Relaxed structures: CoLa on amorphous HfO2

The learned potential PET-MAD made the oxide and the electrode by melting and quenching. DFT then relaxed the atoms toward forces of 0.1 eV/Å.

A periodic stack of oxide and electrode (Co25Hf42La25O84), relaxed in r2SCAN:
176
Lattice="10.5 0 0 0 10.5 0 0 0 24.9733" pbc="T T T"
O 9.777 0.12 0.127
O 7.019 0.84 0.09
Hf 3.03 1.771 0.241
O 4.272 3.514 0.207
Hf 8.42 5.439 0.337
O 1.485 5.951 0.438
Hf 6.327 2.783 0.733
Hf 5.548 10.251 0.925
Hf 5.787 6.842 0.971
O 4.341 8.565 0.954
O 1.603 8.392 1.122
O 7.006 8.744 1.147
O 8.253 3.518 1.183
O 3.878 6.117 1.295
O 2.117 0.464 1.47
O 9.657 8.03 1.537
O 4.782 1.545 1.696
O 2.148 3.063 1.715
Hf 10.461 3.319 1.828
O 9.938 5.285 1.809
Hf 0.253 9.886 1.756
O 7.515 6.253 1.956
O 5.689 4.103 2.266
Hf 3.696 4.37 2.318
Hf 0.726 6.818 2.276
O 10.385 1.409 2.473
O 8.748 9.979 2.79
O 7.088 1.958 2.865
Hf 7.984 8.111 2.927
O 5.628 10.03 2.943
O 5.625 7.442 3.055
Hf 3.972 8.767 3.175
Hf 1.936 1.458 3.39
Hf 7.337 4.042 3.43
O 2.289 7.649 3.535
O 1.526 5.324 3.623
O 0.916 9.968 3.677
Hf 8.734 1.128 3.885
O 3.62 2.807 3.864
O 9.184 3.232 3.919
O 3.447 0.1 4.016
Hf 5.311 1.309 3.999
O 4.245 5.366 4.08
O 9.818 7.464 4.098
O 7.492 5.757 4.466
Hf 0.559 3.856 4.814
O 6.125 3.396 4.928
O 7.335 8.351 4.881
Hf 2.652 6.38 5.145
Hf 5.79 6.763 5.108
O 7.103 0.819 5.163
O 1.113 1.992 5.192
O 4.211 8.174 5.19
O 9.479 0.055 5.5
Hf 0.477 9.098 5.45
Hf 4.204 3.78 5.706
Hf 8.816 6.609 5.832
O 4.347 1.647 6.049
O 2.218 4.441 5.979
O 9.876 4.989 6.037
Hf 4.159 10.07 6.218
O 1.391 7.336 6.331
O 4.426 5.83 6.382
Hf 7.777 9.726 6.383
O 1.957 9.964 6.429
O 6.991 6.758 6.817
O 9.383 8.355 6.768
O 5.882 9.887 7.164
La 6.52 2.23 7.417
La 2.102 1.788 7.511
La 0.853 4.989 8.26
La 5.507 5.765 8.539
La 2.178 8.395 8.676
Co 5.055 2.833 9.057
La 8.743 7.653 9.342
Co 2.879 3.782 9.489
La 9.26 0.707 9.648
La 5.645 10.046 9.643
Co 2.78 6.159 10.045
Co 0.742 2.721 10.328
Co 4.789 7.211 10.354
Co 6.694 1.905 10.658
La 8.209 4.01 10.738
Co 0.777 6.818 10.773
La 2.233 1.357 11.339
Co 6.735 6.473 11.367
La 4.609 4.151 11.553
Co 9.301 1.759 11.741
Co 9.057 6.602 11.757
Co 7.503 0.147 12.219
La 10.171 9.038 12.342
La 1.099 4.642 12.377
La 3.293 7.777 12.599
La 6.797 8.605 12.755
Co 7.334 2.263 13.196
Co 5.642 5.808 13.212
La 4.983 1.156 13.636
Co 0.459 6.759 13.578
La 8.306 5.308 14.124
La 10.192 1.518 14.277
Co 2.757 2.848 14.299
Co 3.611 4.898 14.277
Co 5.857 3.947 14.491
Co 7.898 0.15 14.652
Co 1.343 8.901 14.653
Co 2.638 0.481 14.799
Co 2.395 6.726 14.921
Co 3.686 8.827 15.161
Co 7.139 2.273 15.541
La 5.169 6.452 16.048
La 10.072 8.654 16.061
Co 1.403 1.988 16.187
La 1.197 4.915 16.245
La 6.436 9.865 16.259
Co 6.917 4.565 16.475
La 4.274 2.855 16.743
La 2.837 9.651 17.244
La 8.592 2.29 17.276
O 10.392 6.428 17.912
O 7.888 8.165 17.901
Hf 8.29 6.129 18.064
O 7.502 4.255 18.294
O 3.268 1.181 18.54
Hf 1.331 2.084 18.685
O 5.619 9.857 18.863
O 1.56 4.093 19.082
O 5.288 2.857 19.195
O 9.935 1.81 19.362
O 6.6 6.464 19.364
Hf 6.96 8.547 19.634
Hf 0.656 5.933 19.718
Hf 4.868 1.002 19.794
Hf 6.311 4.449 19.981
O 9.188 5.538 20.07
O 8.644 9.862 20.055
O 2.687 6.043 20.301
O 2.724 9.454 20.43
O 7.75 3.238 20.704
O 0.649 7.69 20.749
O 2.241 2.069 20.799
O 6.677 0.888 20.933
Hf 8.691 1.316 20.874
Hf 2.642 4.017 21.025
O 5.039 7.862 21.229
O 4.647 4.322 21.347
Hf 3.007 7.733 21.405
O 7.888 7.909 21.396
Hf 9.753 8.862 21.51
O 0.684 4.734 21.613
O 0.262 0.177 21.834
O 4.373 0.829 21.755
Hf 8.928 4.527 21.778
Hf 2.433 0.233 21.954
O 6.938 5.325 22.088
O 9.568 2.655 22.284
Hf 6.402 7.304 22.611
O 8.394 0.37 22.853
Hf 6.114 0.771 22.934
O 2.186 6.548 23.035
O 2.837 3.927 23.105
O 2.791 8.971 23.099
Hf 4.969 4.422 23.408
O 9.681 8.429 23.407
O 6.146 2.742 23.505
O 6.389 9.266 23.498
Hf 10.317 1.364 23.611
O 9.55 5.241 23.626
O 1.826 1.157 23.688
Hf 1.114 4.919 23.701
O 4.813 6.566 23.854
O 4.463 0.611 24.331
O 7.518 7.112 24.382
Hf 8.277 9.274 24.47
O 0.401 3.085 24.713
Hf 2.822 7.492 24.746
O 6.455 4.87 24.92

A periodic stack of oxide and electrode (Co25Hf42La25O84), relaxed in r2SCAN:
176
Lattice="10.5 0 0 0 10.5 0 0 0 25.3536" pbc="T T T"
O 5.443 3.497 -0.002
Hf 1.032 0.393 0.232
O 0.626 8.882 0.26
O 3.05 7.305 0.392
O 9.264 0.244 0.481
O 9.265 7.154 0.502
O 7.311 8.949 0.472
Hf 7.862 3.627 0.63
Hf 4.707 5.554 0.577
O 6.905 5.414 0.749
Hf 3.755 2.671 1.082
O 5.214 0.869 1.178
Hf 0.999 7.137 1.188
Hf 7.443 7.253 1.467
O 1.79 3.216 1.632
O 2.498 10.085 1.566
O 9.599 3.241 1.721
O 5.386 7.237 1.734
Hf 4.136 8.938 1.711
O 7.279 2.205 1.963
O 0.564 0.903 2.208
O 4.307 4.46 2.158
Hf 9.036 1.147 2.324
O 0.357 5.638 2.557
O 2.68 7.822 2.888
O 0.13 8.137 2.873
O 3.997 2.124 3.087
O 7.545 10.469 3.077
Hf 5.87 1.195 3.189
Hf 0.564 3.673 3.281
O 7.966 7.797 3.301
Hf 1.261 9.764 3.264
O 4.769 9.868 3.39
O 7.84 5.369 3.6
O 9.213 2.373 4.02
O 2.337 4.71 4.13
Hf 9.788 6.649 4.101
Hf 4.27 3.841 4.196
O 9.876 10.298 4.242
O 6.211 3.022 4.272
Hf 2.773 6.67 4.5
O 4.767 5.825 4.639
Hf 6.703 6.502 4.813
Hf 7.795 9.404 4.78
O 2.384 9.992 4.826
O 1.089 2.333 4.917
O 9.944 4.714 4.895
Hf 7.992 3.756 4.956
O 6.076 8.353 5.088
O 6.207 0.435 5.337
O 0.949 6.991 5.307
Hf 4.47 9.627 5.513
O 8.567 7.529 5.634
Hf 9.878 1.27 5.67
O 3.792 3.252 6.02
O 3.547 7.842 5.974
O 7.074 5.116 6.222
Hf 2.444 1.895 6.386
O 8.566 10.288 6.503
O 8.408 2.47 6.554
O 3.559 0.316 6.944
O 0.729 0.743 7.021
La 1.461 8.866 7.122
La 0.813 5.045 7.379
Hf 6.922 0.745 7.457
La 4.648 6.303 7.797
La 8.315 8.196 8.19
La 7.663 4.19 8.623
Co 6.152 9.006 8.613
Co 1.937 6.45 8.855
La 4.097 10.434 9.241
La 10.457 1.272 9.287
Co 1.276 8.782 9.449
Co 6.124 2.321 9.743
Co 6.075 6.849 9.788
Co 7.117 0.373 9.954
La 2.961 3.716 10.119
Co 10.367 3.581 10.293
Co 5.811 4.558 10.263
La 0.131 6.182 10.869
Co 2.229 10.229 11.142
Co 1.543 1.964 11.346
La 3.595 7.423 11.256
La 7.133 9.031 11.539
La 8.139 2.797 11.921
La 4.664 1.08 12.322
La 0.15 9.867 12.39
Co 0.58 3.847 12.531
Co 2.122 5.322 13.141
La 4.961 4.804 13.238
La 8.214 6.21 13.288
Co 1.084 7.45 13.404
Co 2.783 9.292 13.413
Co 5.053 8.6 13.809
Co 9.41 3.449 14.079
La 1.822 2.596 14.224
Co 3.247 7.129 14.181
Co 7.34 8.635 14.343
Co 5.974 2.329 14.432
Co 9.607 8.432 14.514
Co 6.06 6.644 14.819
Co 7.442 4.171 14.901
La 7.534 0.763 14.956
Co 1.423 8.685 15.346
La 0.429 5.753 15.509
La 4.223 10.16 15.533
Co 2.651 4.931 15.639
La 0.389 0.014 16.198
La 4.765 3.517 16.692
Co 6.813 5.512 16.806
La 4.044 7.071 16.762
La 8.104 7.688 16.973
La 8.492 3.569 17.654
O 1.982 0.053 18.169
O 9.933 9.586 18.247
O 2.303 6.922 18.492
O 4.454 1.79 18.65
Hf 2.168 4.923 18.558
O 4.107 4.805 18.688
Hf 1.299 8.614 18.709
O 7.86 1.263 18.962
O 1.591 2.937 19.241
Hf 5.843 5.639 19.288
O 5.085 7.583 19.368
Hf 2.695 1.243 19.544
O 8.251 7.98 19.473
O 6.679 3.624 19.63
Hf 8.593 9.956 19.697
O 9.523 4.144 19.823
Hf 6.066 1.56 19.914
Hf 9.38 6.429 20.043
O 6.416 10.028 20.172
O 0.345 7.758 20.416
O 2.515 9.309 20.369
Hf 4.661 9.062 20.574
O 1.979 4.98 20.723
O 7.385 5.912 20.785
O 4.236 0.729 20.991
Hf 0.667 3.438 21.142
Hf 7.987 3.873 21.235
O 9.88 10.177 21.151
O 4.796 5.526 21.356
O 1.763 1.638 21.462
O 6.819 2.188 21.736
O 9.666 5.324 21.917
O 9.459 2.575 21.989
Hf 0.857 9.04 22.014
O 5.122 8.264 22.323
Hf 3.083 5.157 22.4
Hf 6.264 6.469 22.503
O 4.011 3.177 22.664
O 2.398 7.039 22.677
Hf 3.213 1.241 22.869
O 1.422 3.938 23.021
O 6.986 4.541 22.972
O 2.627 9.737 23.14
O 10.252 7.872 23.203
Hf 5.834 2.914 23.417
Hf 9.188 1.325 23.522
O 5.141 0.968 23.603
O 7.805 7.146 23.627
O 7.89 10.207 23.596
O 0.095 10.337 23.637
Hf 9.506 6.022 23.789
O 4.777 6.228 23.93
Hf 3.616 8.06 23.868
O 7.504 2.088 24.568
O 0.138 2.078 24.717
O 9.273 4.245 24.667
Hf 9.162 8.939 24.667
O 2.682 1.588 24.883
Hf 6.317 0.066 24.973
O 0.756 5.856 24.987
Hf 1.063 3.85 25.089
O 3.088 4.403 25.149
O 4.792 9.212 25.109

A periodic stack of oxide and electrode (Co25Hf42La25O84), relaxed in r2SCAN:
176
Lattice="10.5 0 0 0 10.5 0 0 0 25.2834" pbc="T T T"
Hf 5.546 1.533 0.065
Hf 3.15 9.099 0.127
Hf 8.318 9.249 0.209
Hf 5.361 6.792 0.486
O 9.671 7.802 0.572
O 1.81 0.161 0.762
O 1.567 5.209 1.012
O 4.4 0.138 1.098
O 4.753 3.057 1.055
O 6.982 5.54 1.052
O 6.703 8.456 1.143
O 6.974 0.797 1.294
O 1.544 8.05 1.329
O 4.163 5.435 1.542
O 9.392 4.65 1.644
O 10.344 2.079 1.701
O 4.2 8.065 1.736
O 9.197 9.892 1.954
O 2.424 2.665 2.161
Hf 2.694 6.674 2.339
Hf 0.74 3.89 2.427
Hf 8.538 1.221 2.583
Hf 10.248 8.283 2.636
Hf 5.709 9.578 2.594
Hf 2.498 0.647 2.722
Hf 4.231 3.742 2.866
Hf 7.757 5.122 2.906
O 0.654 6.467 3.162
O 8.012 3.074 3.266
O 8.528 6.948 3.317
O 1.124 9.753 3.303
O 2.573 4.794 3.515
O 3.923 10.056 3.613
O 7.162 0.056 3.749
O 5.767 5.002 3.651
O 4.744 2.266 4.07
O 5.717 8.223 4.067
O 2.839 7.247 4.336
O 9.484 1.193 4.45
O 0.274 3.951 4.398
O 1.801 1.454 4.528
O 9.548 8.935 4.621
O 8.07 4.978 5.048
Hf 1.393 5.876 5.026
Hf 4.135 8.658 5.228
Hf 8.876 3.063 5.266
Hf 0.728 10.327 5.283
Hf 8.542 7.082 5.368
Hf 8.107 10.308 5.568
Hf 5.821 5.52 5.652
Hf 5.306 1.83 5.902
O 7.435 1.745 6.033
Hf 1.704 2.798 6.044
O 10.339 6.609 6.107
O 2.232 9.322 6.106
O 5.111 10.285 6.201
O 4.688 7.01 6.424
O 2.167 4.779 6.478
O 5.703 3.822 6.601
O 7.784 8.598 6.564
O 3.507 2.206 6.751
O 10.159 3.134 6.771
O 9.777 10.464 6.766
La 3.129 0.085 8.095
La 10.159 8.419 8.166
La 6.17 7.853 8.299
La 10.279 1.534 8.655
La 2.561 6.074 8.686
La 4.839 3.331 8.986
La 8.871 4.845 8.956
Co 3.103 8.425 9.986
Co 1.519 10.272 10.051
La 7.027 0.577 10.342
Co 4.659 5.433 10.423
Co 0.841 7.99 10.389
Co 9.501 9.533 10.368
Co 9.058 7.102 10.461
Co 0.397 5.545 10.556
Co 2.275 1.906 10.687
Co 6.764 3.928 10.674
Co 5.073 7.691 10.717
Co 0.293 3.25 10.809
Co 2.477 4.161 10.791
Co 6.906 6.23 10.849
Co 7.248 8.587 10.803
Co 8.511 2.449 11.067
La 3.82 10.061 12.096
La 0.184 0.405 12.196
La 2.15 6.737 12.241
La 4.874 3.394 12.504
La 8.665 4.482 12.595
La 8.956 8.067 12.89
La 5.573 6.896 13.32
La 1.411 3.465 13.398
La 7.574 1.181 13.943
Co 2.146 9.168 14.048
Co 0.323 0.452 14.686
Co 2.981 6.895 14.809
Co 4.431 8.816 14.835
Co 5.935 4.426 14.876
Co 3.636 4.645 15.115
Co 10.237 2.677 15.211
Co 6.86 8.696 15.21
Co 8.919 9.817 15.17
Co 7.989 3.433 15.32
La 2.761 0.479 15.778
La 0.677 8.105 15.88
La 8.353 5.624 16.212
La 1.934 4.34 16.715
La 4.58 7.054 16.734
La 6.614 9.902 17.053
La 9.758 1.422 17.345
La 5.653 3.526 17.269
O 1.787 0.866 18.145
O 0.303 7.961 18.331
O 5.24 1.332 18.552
O 3.308 3.338 18.797
O 9.001 5.689 19.029
Hf 1.531 9.471 18.963
O 7.774 0.557 19.05
O 3.64 9.618 19.09
O 7.026 8.303 19.155
Hf 3.38 1.418 19.302
O 1.814 5.676 19.294
O 7.27 3.253 19.37
Hf 6.856 6.226 19.367
O 10.206 2.628 19.527
O 4.762 6.845 19.598
O 10.257 10.317 19.702
Hf 3.675 5.095 19.752
Hf 0.244 6.737 19.903
Hf 5.112 8.719 20.09
Hf 6.397 1.627 20.22
Hf 8.92 4.002 20.226
Hf 8.401 9.609 20.306
O 2.095 0.465 20.828
O 1.488 8.236 20.765
O 9.232 7.844 21.013
Hf 0.16 1.38 21.064
O 4.368 1.715 21.08
O 7.38 5.257 21.128
O 6.394 10.159 21.078
O 10.18 5.329 21.446
O 4.498 4.619 21.463
O 1.583 2.957 21.725
O 6.482 7.643 21.709
O 8.89 0.417 21.808
O 4.118 8.849 21.835
O 9.434 2.886 21.983
O 6.814 2.541 22.051
Hf 2.226 9.383 22.276
Hf 8.194 6.756 22.409
Hf 3.022 1.835 22.708
Hf 5.818 4.199 22.817
Hf 0.469 4.159 22.977
Hf 5.912 9.153 22.994
O 1.053 0.675 23.07
Hf 8.252 1.724 23.348
O 7.308 5.386 23.629
O 3.532 0.072 23.652
O 1.917 5.373 23.696
O 7.762 8.317 23.733
O 4.481 2.834 23.75
O 6.621 0.362 23.894
O 1.735 8.366 23.936
O 9.809 5.754 24.056
O 4.856 5.395 24.289
O 1.927 2.832 24.399
O 9.769 3.072 24.385
O 4.846 8.305 24.449
O 9.275 0.447 24.679
O 7.157 2.941 24.694
Hf 0.943 6.798 24.984
Hf 0.567 1.389 25.094
Hf 3.26 4.476 25.062
Hf 8.41 4.578 25.13
